Relaxed structures from a DFT study of Li on In's site in InP (F-43m)

They can include metastable forms and reference structures, such as a clean host or a free molecule. Learned potentials proposed many of the starting structures, and made any amorphous part.

A periodic cell (In107LiP108, charge -2), relaxed in HSE06:
216
Lattice="0 0 17.7201 0 17.7203 0 -17.7203 0 0" pbc="T T T"
In -0.001 -0.001 0.006
In -11.767 0.053 0.049
In -8.915 2.905 0.049
In -2.972 2.938 0.015
In -14.756 2.951 0.002
In -11.813 5.894 0.002
In -5.922 5.888 0.015
In -0.002 5.902 0.003
In -14.764 8.86 0.003
In -8.861 8.859 0.006
In -2.958 8.858 0.003
In -11.8 11.83 0.015
In -5.909 11.823 0.001
In 0 11.816 0.003
In -14.75 14.78 0.015
In -8.807 14.811 0.046
In -2.965 14.767 0.001
In -5.953 17.665 0.046
P -10.273 1.411 1.542
P -16.239 1.474 1.48
P -4.452 1.474 1.479
P -13.29 4.428 1.485
P -7.386 4.409 1.479
P -1.48 4.426 1.477
P -16.245 7.383 1.478
P -10.336 7.377 1.48
P -4.434 7.38 1.476
P -13.289 10.338 1.477
P -7.386 10.341 1.479
P -1.477 10.335 1.477
P -16.243 13.292 1.476
P -10.337 13.31 1.479
P -4.431 13.289 1.483
P -13.271 16.244 1.479
P -1.483 16.245 1.479
P -7.446 16.304 1.535
In -11.767 2.905 2.9
In -5.954 14.813 2.898
In -14.742 -0.001 2.955
In -2.98 -0.001 2.954
In -5.953 2.908 3.009
In -0.001 2.947 2.954
In -14.763 5.901 2.951
In -8.861 5.88 2.955
In -2.958 5.902 2.957
In -11.81 8.859 2.954
In -5.913 8.86 2.954
In -0.001 8.859 2.954
In -14.765 11.816 2.957
In -8.862 11.839 2.954
In -2.959 11.817 2.951
In -11.77 14.811 3.009
In -0.001 14.771 2.954
Li -8.856 17.714 2.96
P -7.446 1.418 4.37
P -13.271 1.474 4.43
P -1.483 1.474 4.429
P -16.242 4.426 4.432
P -10.336 4.408 4.43
P -4.43 4.43 4.425
P -13.289 7.38 4.432
P -7.386 7.378 4.429
P -1.477 7.384 4.431
P -16.246 10.335 4.431
P -10.337 10.341 4.429
P -4.434 10.339 4.431
P -13.293 13.289 4.425
P -7.387 13.312 4.428
P -1.481 13.293 4.431
P -16.24 16.244 4.429
P -4.454 16.246 4.428
P -10.281 16.304 4.37
In -0.001 -0.001 5.902
In -5.954 0.056 5.861
In -14.75 2.938 5.893
In -8.807 2.908 5.863
In -2.965 2.952 5.907
In -11.8 5.888 5.893
In -5.909 5.896 5.907
In 0 5.902 5.905
In -14.764 8.858 5.905
In -8.862 8.86 5.902
In -2.959 8.861 5.905
In -11.814 11.823 5.907
In -5.924 11.832 5.892
In -0.003 11.817 5.905
In -14.758 14.767 5.907
In -8.918 14.813 5.861
In -2.974 14.782 5.892
In -11.77 17.665 5.863
P -16.243 1.477 7.382
P -10.337 1.474 7.363
P -4.431 1.47 7.384
P -13.289 4.426 7.382
P -7.39 4.431 7.385
P -1.477 4.429 7.384
P -16.244 7.382 7.384
P -10.339 7.38 7.382
P -4.432 7.383 7.384
P -13.291 10.336 7.384
P -7.384 10.339 7.381
P -1.479 10.337 7.384
P -16.246 13.29 7.384
P -10.332 13.289 7.384
P -4.435 13.293 7.38
P -13.293 16.249 7.385
P -7.387 16.246 7.362
P -1.481 16.242 7.381
In -8.862 -0.001 8.835
In -11.8 2.938 8.843
In -5.924 14.782 8.842
In -2.959 0.003 8.857
In -5.909 2.952 8.85
In 0 2.95 8.857
In -14.763 5.901 8.856
In -8.858 5.903 8.857
In -2.956 5.905 8.859
In -11.812 8.858 8.857
In -5.911 8.861 8.857
In -0.001 8.86 8.858
In -14.767 11.815 8.859
In -8.865 11.817 8.857
In -2.961 11.819 8.855
In -11.814 14.767 8.85
In -0.003 14.769 8.857
In -14.765 17.717 8.857
P -13.289 1.477 10.336
P -7.386 1.474 10.332
P -1.477 1.476 10.339
P -16.244 4.429 10.337
P -10.339 4.427 10.336
P -4.431 4.429 10.338
P -13.291 7.381 10.337
P -7.384 7.384 10.339
P -1.478 7.383 10.338
P -16.245 10.336 10.338
P -10.338 10.335 10.339
P -4.432 10.337 10.336
P -13.291 13.29 10.338
P -7.384 13.293 10.335
P -1.479 13.29 10.336
P -16.246 16.243 10.339
P -10.337 16.245 10.332
P -4.434 16.242 10.335
In -11.81 -0.001 11.815
In -5.913 -0.001 11.814
In -0.001 0 11.814
In -8.861 2.947 11.815
In -14.764 2.95 11.814
In -2.958 2.95 11.816
In -11.812 5.902 11.814
In -5.91 5.902 11.816
In -0.001 5.904 11.814
In -14.766 8.859 11.814
In -8.862 8.859 11.814
In -2.957 8.86 11.814
In -11.812 11.816 11.816
In -5.911 11.817 11.812
In -0.001 11.815 11.814
In -14.764 14.769 11.816
In -8.862 14.771 11.814
In -2.959 14.769 11.812
P -16.245 1.475 13.291
P -10.336 1.474 13.296
P -4.434 1.477 13.293
P -13.29 4.428 13.292
P -7.383 4.427 13.293
P -1.478 4.429 13.292
P -16.244 7.382 13.291
P -10.338 7.383 13.291
P -4.431 7.382 13.292
P -13.291 10.336 13.292
P -7.384 10.335 13.29
P -1.478 10.336 13.291
P -16.244 13.289 13.292
P -10.339 13.292 13.293
P -4.432 13.29 13.29
P -13.289 16.242 13.293
P -7.386 16.244 13.296
P -1.477 16.243 13.29
In -14.763 0.002 14.772
In -8.861 -0.001 14.794
In -5.922 2.938 14.786
In -0.002 2.95 14.772
In -11.813 2.951 14.78
In -14.766 5.904 14.77
In -8.864 5.901 14.772
In -2.959 5.901 14.773
In -11.812 8.86 14.772
In -5.91 8.858 14.771
In -0.001 8.859 14.77
In -14.763 11.818 14.773
In -8.858 11.816 14.771
In -2.956 11.814 14.769
In -11.8 14.78 14.786
In -5.909 14.767 14.778
In 0 14.769 14.771
In -2.958 17.717 14.771
P -13.29 1.468 16.245
P -1.48 1.477 16.247
P -16.244 4.428 16.245
P -10.33 4.428 16.246
P -4.434 4.426 16.247
P -13.29 7.382 16.245
P -7.383 7.38 16.247
P -1.478 7.381 16.245
P -16.243 10.336 16.245
P -10.339 10.338 16.247
P -4.431 10.336 16.244
P -13.289 13.292 16.247
P -7.39 13.288 16.243
P -1.477 13.29 16.244
P -16.242 16.242 16.247
P -4.43 16.249 16.243
P -7.386 1.474 16.265
P -10.336 16.244 16.265
